Relaxed surfaces of TlKBaSi2Zn2Te8 (P222)

Miller indices refer to the conventional cell with roughly a = 8.6 Å, b = 8.6 Å, c = 6.8 Å. A slab's termination, or an adsorbate's site, needn't be the most stable one. Unless it was free, the lattice is the bulk crystal's, which may come from another functional.

A (010) slab (2 Ba, 2 K, 4 Si, 16 Te, 2 Tl and 4 Zn atoms), relaxed in r2SCAN with the first 15 atoms held:
30
Lattice="6.8073 0 0 0 8.6547 0 0 0 31.2864" pbc="T T F"
Te 5.216 1.411 12.144
Te 1.591 7.244 12.144
Si 0 0 13.526
Zn 3.404 0 13.526
Ba 0 4.327 13.526
Te 1.591 1.411 14.908
Te 5.216 7.244 14.908
Te 4.998 2.916 16.378
Te 1.809 5.738 16.378
Tl 0 0 17.765
K 3.404 0 17.765
Zn 0 4.327 17.765
Si 3.404 4.327 17.765
Te 1.809 2.916 19.152
Te 4.998 5.738 19.152
Te 4.982 2.931 7.902
Te 1.825 5.724 7.902
K 3.404 0 9.156
Zn 0 4.327 9.221
Si 3.404 4.327 9.277
Tl 0 0 9.595
Te 1.806 2.907 10.684
Te 5.002 5.747 10.684
Te 5.197 1.401 20.677
Te 1.61 7.254 20.677
Ba 0 4.327 21.861
Si 0 0 22.067
Zn 3.404 0 22.159
Te 1.55 1.436 23.436
Te 5.258 7.219 23.436

A (110) slab (4 Ba, 4 K, 8 Si, 32 Te, 4 Tl and 8 Zn atoms), relaxed in r2SCAN with the first 14 atoms held:
60
Lattice="12.1156 0 0 0 13.6147 0 0 0 27.9131" pbc="T T F"
Te 12.075 1.591 12.903
Te 6.02 4.998 12.906
Te 12.075 8.399 12.903
Te 6.02 11.806 12.906
Tl 2.967 0 13.957
Ba 9.024 0 13.957
K 2.967 3.404 13.957
Tl 2.967 6.807 13.957
Ba 9.024 6.807 13.957
K 2.967 10.211 13.957
Te 5.974 1.591 15.01
Te 12.028 4.998 15.007
Te 5.974 8.399 15.01
Te 12.028 11.806 15.007
K 9.158 10.33 8.207
Tl 8.819 6.457 8.433
Ba 3.171 0.12 8.49
Te 0.05 1.528 8.927
Te 6.005 4.919 8.944
Te 12.065 8.389 8.927
Te 6.017 11.779 8.952
Te 8.114 1.779 10.86
Zn 0.104 3.389 10.898
Si 6.2 3.411 10.945
Te 1.969 5.245 10.863
Zn 5.849 6.755 10.885
Si 12.114 6.813 10.903
Te 3.97 8.608 10.877
Te 7.923 8.592 10.947
Zn 11.942 10.14 10.902
Si 12.103 13.611 10.934
Zn 6.187 0.002 10.969
Te 10.155 5.171 10.955
Si 5.929 10.171 10.959
Te 1.899 11.928 10.967
Te 10.109 12.064 10.962
Te 4.183 1.84 11.092
Te 1.75 8.648 16.821
Te 4.035 5.121 16.946
Zn 11.862 6.809 16.945
Si 5.935 0.006 17.011
Te 1.963 1.801 17.036
Te 10.125 1.785 16.966
Zn 6.107 3.332 17.011
Si 0.004 3.363 16.954
Te 7.94 5.257 16.951
Si 5.946 6.804 16.979
Zn 5.829 10.196 17.016
Si 11.849 10.218 16.969
Te 7.894 11.979 16.958
Zn 0.085 13.563 17.028
Te 9.935 8.586 17.053
Te 3.964 12.052 17.05
Te 5.984 1.581 18.986
Te 12.032 4.971 18.961
Te 5.884 8.335 18.986
Te 12.044 11.726 18.969
Ba 2.763 6.927 19.423
Tl 9.23 13.265 19.48
K 8.891 3.523 19.706

A (100) slab (2 Ba, 2 K, 4 Si, 16 Te, 2 Tl and 4 Zn atoms), relaxed in r2SCAN with the first 15 atoms held:
30
Lattice="6.8073 0 0 0 8.4785 0 0 0 31.6038" pbc="T T F"
Te 1.591 1.382 12.227
Te 5.216 7.097 12.227
Si 0 0 13.638
Zn 3.404 0 13.638
Tl 0 4.239 13.638
K 3.404 4.239 13.638
Te 5.216 1.382 15.049
Te 1.591 7.097 15.049
Te 1.809 2.853 16.555
Te 4.998 5.626 16.555
Ba 0 0 17.966
Zn 0 4.239 17.966
Si 3.404 4.239 17.966
Te 4.998 2.853 19.377
Te 1.809 5.626 19.377
Te 1.816 2.843 7.884
Te 4.991 5.635 7.884
Zn 0 4.239 9.248
Si 3.404 4.239 9.273
Ba 0 0 9.41
Te 4.999 2.851 10.704
Te 1.808 5.628 10.704
Te 1.596 1.368 20.892
Te 5.211 7.11 20.892
Tl 0 4.239 21.873
Si 0 0 22.34
Zn 3.404 0 22.399
K 3.404 4.239 22.429
Te 5.234 1.376 23.738
Te 1.573 7.103 23.738

A (120) slab (3 Ba, 3 K, 6 Si, 24 Te, 3 Tl and 6 Zn atoms), relaxed in r2SCAN with the first 17 atoms held:
45
Lattice="6.8073 0 0 0 19.2743 0 0 0 29.1247" pbc="T T F"
Te 1.591 1.875 12.328
Te 4.998 3.874 12.986
Zn 0 5.751 13.611
Si 3.404 5.751 13.611
Ba 0 15.388 13.611
Te 5.216 18.615 13.569
Te 5.216 12.161 13.652
Te 4.998 7.628 14.235
Te 1.591 9.627 14.894
Tl 0 1.865 15.514
K 3.404 1.865 15.514
Te 1.809 5.094 15.477
Si 0 11.502 15.514
Zn 3.404 11.502 15.514
Te 1.809 17.91 15.552
Te 1.591 13.377 16.135
Te 4.998 15.376 16.793
Te 1.787 14.146 7.9
K 3.385 17.432 8.174
Tl 6.758 16.812 8.5
Te 4.908 11.611 8.984
Zn 6.746 13.334 9.732
Te 5.24 0.665 9.822
Si 3.343 13.409 9.753
Te 4.917 15.26 10.551
Te 1.575 17.399 11.134
K 3.47 9.665 11.614
Te 1.736 12.766 11.61
Si 6.789 0.049 11.708
Zn 3.452 0.132 11.708
Te 1.831 6.433 11.759
Tl 0.05 9.413 12.1
Ba 0.031 7.579 17.256
Te 5.234 10.79 17.351
Zn 0.002 17.19 17.376
Si 3.391 17.211 17.39
Te 5.226 4.494 17.558
Te 4.954 19.161 17.91
Te 1.726 2.098 18.73
Te 1.82 16.669 19.311
Si 0.063 3.911 19.402
Zn 3.477 4.016 19.518
Te 1.586 5.804 20.064
Ba 6.78 0.041 20.634
Te 5.335 3.188 21.283
